Relaxed structures from a DFT study of SiH3SiH2 adsorbed on Mo(110) precovered with 7.1 F per nm²

They can include metastable forms and reference structures, such as a clean host or a free molecule. Learned potentials proposed many of the starting structures, and made any amorphous part.

A slab (F8H5Mo64Si2), relaxed in rev-vdW-DF2 with the first 32 atoms held:
79
Lattice="10.9074 0 0 -3.6358 10.2836 0 0 0 22.5" pbc="T T F"
Mo 0 0 6
Mo 2.727 0 6
Mo 5.454 0 6
Mo 8.181 0 6
Mo -0.909 2.571 6
Mo 1.818 2.571 6
Mo 4.545 2.571 6
Mo 7.272 2.571 6
Mo -1.818 5.142 6
Mo 0.909 5.142 6
Mo 3.636 5.142 6
Mo 6.363 5.142 6
Mo -2.727 7.713 6
Mo 0 7.713 6
Mo 2.727 7.713 6
Mo 5.454 7.713 6
Mo 0.909 1.285 8.226
Mo 3.636 1.285 8.226
Mo 6.363 1.285 8.226
Mo 9.089 1.285 8.226
Mo 0 3.856 8.226
Mo 2.727 3.856 8.226
Mo 5.454 3.856 8.226
Mo 8.181 3.856 8.226
Mo -0.909 6.427 8.226
Mo 1.818 6.427 8.226
Mo 4.545 6.427 8.226
Mo 7.272 6.427 8.226
Mo -1.818 8.998 8.226
Mo 0.909 8.998 8.226
Mo 3.636 8.998 8.226
Mo 6.363 8.998 8.226
Mo 2.756 0.007 10.425
Mo 1.821 2.558 10.434
Mo 7.261 2.551 10.403
Mo 9.992 2.567 10.442
Mo 0.926 5.129 10.444
Mo 9.08 5.149 10.429
Mo -2.704 7.705 10.408
Mo 0.03 7.72 10.432
Mo 5.455 7.712 10.443
Mo 0.016 0 10.465
Mo 8.193 0.017 10.474
Mo 4.511 2.578 10.514
Mo 6.335 5.116 10.462
Mo 2.752 7.701 10.547
Mo 1.84 10.281 10.525
Mo 3.614 5.149 10.559
Mo 0.925 1.191 12.599
Mo 9.015 1.323 12.631
Mo 0.046 3.754 12.573
Mo 5.604 3.835 12.626
Mo 8.176 3.833 12.627
Mo -0.843 6.327 12.63
Mo 7.253 6.543 12.581
Mo -1.706 8.939 12.605
Mo 6.439 9.018 12.572
Mo 3.568 1.299 12.666
Mo 6.358 1.342 12.65
Mo 3.822 8.933 12.698
Mo 0.877 8.96 12.692
Mo 2.554 3.795 12.791
Mo 1.708 6.398 12.768
Mo 4.659 6.486 12.752
F 4.865 0.381 14.085
F 7.534 0.404 14.146
F 10.298 0.449 14.098
F 4.839 4.909 14.213
F 3.149 2.525 14.342
F 1.543 7.866 14.316
F 2.265 5.19 14.353
H 7.131 6.77 14.425
F 4.191 7.709 14.389
H -2.078 9.146 14.386
H 8.035 4.045 14.462
Si -1.331 4.746 14.531
Si -2.2 7.409 14.527
H -1.279 4.71 16.026
H -2.223 7.463 16.018

A slab (F8H5Mo64Si2), relaxed in rev-vdW-DF2 with the first 32 atoms held:
79
Lattice="10.9074 0 0 -3.6358 10.2836 0 0 0 22.5" pbc="T T F"
Mo 0 0 6
Mo 2.727 0 6
Mo 5.454 0 6
Mo 8.181 0 6
Mo -0.909 2.571 6
Mo 1.818 2.571 6
Mo 4.545 2.571 6
Mo 7.272 2.571 6
Mo -1.818 5.142 6
Mo 0.909 5.142 6
Mo 3.636 5.142 6
Mo 6.363 5.142 6
Mo -2.727 7.713 6
Mo 0 7.713 6
Mo 2.727 7.713 6
Mo 5.454 7.713 6
Mo 0.909 1.285 8.226
Mo 3.636 1.285 8.226
Mo 6.363 1.285 8.226
Mo 9.089 1.285 8.226
Mo 0 3.856 8.226
Mo 2.727 3.856 8.226
Mo 5.454 3.856 8.226
Mo 8.181 3.856 8.226
Mo -0.909 6.427 8.226
Mo 1.818 6.427 8.226
Mo 4.545 6.427 8.226
Mo 7.272 6.427 8.226
Mo -1.818 8.998 8.226
Mo 0.909 8.998 8.226
Mo 3.636 8.998 8.226
Mo 6.363 8.998 8.226
Mo 2.746 0.026 10.428
Mo 7.273 2.543 10.422
Mo -1.8 5.142 10.426
Mo 6.372 5.112 10.418
Mo -2.716 7.704 10.403
Mo -0.006 7.736 10.429
Mo 0.008 0.018 10.472
Mo -0.898 2.575 10.481
Mo 1.797 2.602 10.47
Mo 4.544 2.58 10.458
Mo 0.935 5.132 10.525
Mo 3.658 5.14 10.511
Mo 2.722 7.712 10.486
Mo 5.465 7.72 10.474
Mo 1.853 10.255 10.509
Mo 4.558 10.275 10.5
Mo 3.52 1.325 12.542
Mo 0.893 1.191 12.633
Mo 6.359 1.315 12.608
Mo 8.17 3.814 12.588
Mo 4.595 6.357 12.575
Mo 7.265 6.378 12.643
Mo 1.794 6.553 12.618
Mo 6.364 8.874 12.613
Mo -1.805 8.989 12.603
Mo 0.929 8.964 12.645
Mo 9.106 1.305 12.664
Mo 5.497 3.756 12.677
Mo 0.045 3.941 12.72
Mo -0.868 6.408 12.669
Mo 2.772 3.703 12.812
Mo 3.786 8.983 12.792
F 4.783 0.505 14.03
F 3.126 5.779 14.061
F 7.55 0.551 14.156
F 2.223 8.314 14.204
F -0.417 1.23 14.285
F 4.342 3.554 14.367
F 1.36 3.694 14.357
H 7.835 3.906 14.382
H 6.922 6.687 14.41
F 5.182 8.635 14.355
H -1.95 9.323 14.376
Si -1.659 4.91 14.523
Si -2.414 7.578 14.514
H -1.714 4.884 16.017
H -2.514 7.657 15.997

A slab (F8H5Mo64Si2), relaxed in rev-vdW-DF2 with the first 32 atoms held:
79
Lattice="10.9074 0 0 -3.6358 10.2836 0 0 0 22.5" pbc="T T F"
Mo 0 0 6
Mo 2.727 0 6
Mo 5.454 0 6
Mo 8.181 0 6
Mo -0.909 2.571 6
Mo 1.818 2.571 6
Mo 4.545 2.571 6
Mo 7.272 2.571 6
Mo -1.818 5.142 6
Mo 0.909 5.142 6
Mo 3.636 5.142 6
Mo 6.363 5.142 6
Mo -2.727 7.713 6
Mo 0 7.713 6
Mo 2.727 7.713 6
Mo 5.454 7.713 6
Mo 0.909 1.285 8.226
Mo 3.636 1.285 8.226
Mo 6.363 1.285 8.226
Mo 9.089 1.285 8.226
Mo 0 3.856 8.226
Mo 2.727 3.856 8.226
Mo 5.454 3.856 8.226
Mo 8.181 3.856 8.226
Mo -0.909 6.427 8.226
Mo 1.818 6.427 8.226
Mo 4.545 6.427 8.226
Mo 7.272 6.427 8.226
Mo -1.818 8.998 8.226
Mo 0.909 8.998 8.226
Mo 3.636 8.998 8.226
Mo 6.363 8.998 8.226
Mo 2.755 0.008 10.425
Mo 1.821 2.559 10.434
Mo 7.261 2.551 10.403
Mo 9.992 2.567 10.441
Mo 0.925 5.13 10.444
Mo 9.08 5.149 10.429
Mo -2.704 7.706 10.408
Mo 0.03 7.72 10.433
Mo 5.456 7.711 10.443
Mo 0.016 0 10.465
Mo 8.193 0.017 10.475
Mo 4.51 2.578 10.514
Mo 6.335 5.116 10.462
Mo 2.752 7.702 10.547
Mo 1.84 10.282 10.526
Mo 3.614 5.149 10.559
Mo 0.923 1.191 12.599
Mo 9.018 1.322 12.633
Mo 0.047 3.753 12.571
Mo 5.603 3.832 12.626
Mo 8.176 3.833 12.627
Mo -0.845 6.327 12.631
Mo 7.251 6.543 12.58
Mo -1.707 8.938 12.606
Mo 6.44 9.017 12.571
Mo 3.568 1.299 12.666
Mo 6.356 1.344 12.651
Mo 3.822 8.933 12.697
Mo 0.874 8.96 12.693
Mo 2.556 3.797 12.791
Mo 1.706 6.399 12.769
Mo 4.654 6.484 12.75
F 4.867 0.381 14.085
F 7.537 0.408 14.144
F 10.301 0.454 14.102
F 4.837 4.907 14.21
F 3.144 2.525 14.343
F 1.543 7.868 14.316
F 2.261 5.191 14.354
H 7.125 6.769 14.423
F 4.191 7.708 14.388
H -2.072 9.141 14.391
H 8.037 4.037 14.464
Si -1.33 4.741 14.53
Si -2.206 7.407 14.528
H -1.274 4.699 16.026
H -2.233 7.459 16.018

A slab (F8H5Mo64Si2), relaxed in rev-vdW-DF2 with the first 32 atoms held:
79
Lattice="10.9074 0 0 -3.6358 10.2836 0 0 0 22.5" pbc="T T F"
Mo 0 0 6
Mo 2.727 0 6
Mo 5.454 0 6
Mo 8.181 0 6
Mo -0.909 2.571 6
Mo 1.818 2.571 6
Mo 4.545 2.571 6
Mo 7.272 2.571 6
Mo -1.818 5.142 6
Mo 0.909 5.142 6
Mo 3.636 5.142 6
Mo 6.363 5.142 6
Mo -2.727 7.713 6
Mo 0 7.713 6
Mo 2.727 7.713 6
Mo 5.454 7.713 6
Mo 0.909 1.285 8.226
Mo 3.636 1.285 8.226
Mo 6.363 1.285 8.226
Mo 9.089 1.285 8.226
Mo 0 3.856 8.226
Mo 2.727 3.856 8.226
Mo 5.454 3.856 8.226
Mo 8.181 3.856 8.226
Mo -0.909 6.427 8.226
Mo 1.818 6.427 8.226
Mo 4.545 6.427 8.226
Mo 7.272 6.427 8.226
Mo -1.818 8.998 8.226
Mo 0.909 8.998 8.226
Mo 3.636 8.998 8.226
Mo 6.363 8.998 8.226
Mo 2.749 0.024 10.42
Mo 7.256 2.554 10.412
Mo -1.803 5.153 10.425
Mo -2.706 7.706 10.404
Mo 0.023 7.728 10.43
Mo -0.903 2.558 10.501
Mo 1.79 2.569 10.467
Mo 4.547 2.557 10.452
Mo 0.91 5.132 10.469
Mo 3.629 5.131 10.511
Mo 6.34 5.116 10.459
Mo 2.759 7.687 10.539
Mo 5.457 7.71 10.46
Mo -3.632 10.279 10.486
Mo 1.86 10.257 10.519
Mo 4.547 10.282 10.485
Mo 3.538 1.347 12.579
Mo 6.36 1.317 12.637
Mo 8.982 1.272 12.605
Mo 2.772 3.84 12.598
Mo 8.166 3.829 12.609
Mo 7.316 6.516 12.588
Mo -1.718 8.997 12.582
Mo 0.903 8.963 12.636
Mo 6.429 9.014 12.564
Mo -0.044 3.8 12.687
Mo 5.553 3.833 12.655
Mo -0.825 6.363 12.659
Mo 1.73 6.4 12.704
Mo 1.049 1.289 12.764
Mo 4.711 6.445 12.769
Mo 3.765 8.905 12.77
F 10.211 0.343 14.069
F 4.761 0.444 14.051
F 7.449 0.347 14.185
F 2.376 5.129 14.247
F 2.035 8.085 14.165
F 0.649 2.617 14.334
F 5 4.965 14.304
H -2.021 9.342 14.337
H 7.818 4.076 14.392
H 7.109 6.883 14.402
F 4.559 7.779 14.383
Si -1.579 4.903 14.536
Si -2.226 7.555 14.513
H -1.591 4.829 16.029
H -2.283 7.652 15.999

A slab (F8Mo64), relaxed in rev-vdW-DF2 with the first 32 atoms held:
72
Lattice="10.9074 0 0 -3.6358 10.2836 0 0 0 22.5" pbc="T T F"
Mo 0 0 6
Mo 2.727 0 6
Mo 5.454 0 6
Mo 8.181 0 6
Mo -0.909 2.571 6
Mo 1.818 2.571 6
Mo 4.545 2.571 6
Mo 7.272 2.571 6
Mo -1.818 5.142 6
Mo 0.909 5.142 6
Mo 3.636 5.142 6
Mo 6.363 5.142 6
Mo -2.727 7.713 6
Mo 0 7.713 6
Mo 2.727 7.713 6
Mo 5.454 7.713 6
Mo 0.909 1.285 8.226
Mo 3.636 1.285 8.226
Mo 6.363 1.285 8.226
Mo 9.089 1.285 8.226
Mo 0 3.856 8.226
Mo 2.727 3.856 8.226
Mo 5.454 3.856 8.226
Mo 8.181 3.856 8.226
Mo -0.909 6.427 8.226
Mo 1.818 6.427 8.226
Mo 4.545 6.427 8.226
Mo 7.272 6.427 8.226
Mo -1.818 8.998 8.226
Mo 0.909 8.998 8.226
Mo 3.636 8.998 8.226
Mo 6.363 8.998 8.226
Mo -0.9 2.571 10.444
Mo 1.831 2.553 10.435
Mo 7.277 2.569 10.417
Mo 0.921 5.122 10.44
Mo 9.088 5.136 10.426
Mo 0.026 7.694 10.431
Mo 5.453 7.719 10.436
Mo 8.175 7.71 10.428
Mo -0.885 10.27 10.438
Mo 0.006 0.006 10.466
Mo 5.474 -0.001 10.526
Mo 8.196 0.026 10.478
Mo 4.517 2.577 10.514
Mo 6.334 5.142 10.462
Mo 3.605 5.15 10.566
Mo 2.74 7.705 10.562
Mo -0.011 3.808 12.523
Mo -0.907 6.377 12.548
Mo 0.942 1.175 12.575
Mo 5.63 3.826 12.622
Mo 8.174 3.862 12.57
Mo 7.288 6.504 12.552
Mo -1.704 8.906 12.56
Mo 6.493 8.991 12.593
Mo 3.573 1.297 12.674
Mo 6.355 1.355 12.666
Mo 9.016 1.371 12.656
Mo 4.674 6.519 12.724
Mo 3.831 8.94 12.655
Mo 0.82 8.965 12.729
Mo 2.551 3.792 12.764
Mo 1.643 6.378 12.768
F 4.878 0.378 14.098
F 7.568 0.415 14.13
F 10.313 0.444 14.08
F 4.787 4.917 14.162
F 3.163 2.544 14.328
F 2.187 5.148 14.342
F 1.434 7.811 14.329
F 4.086 7.696 14.35
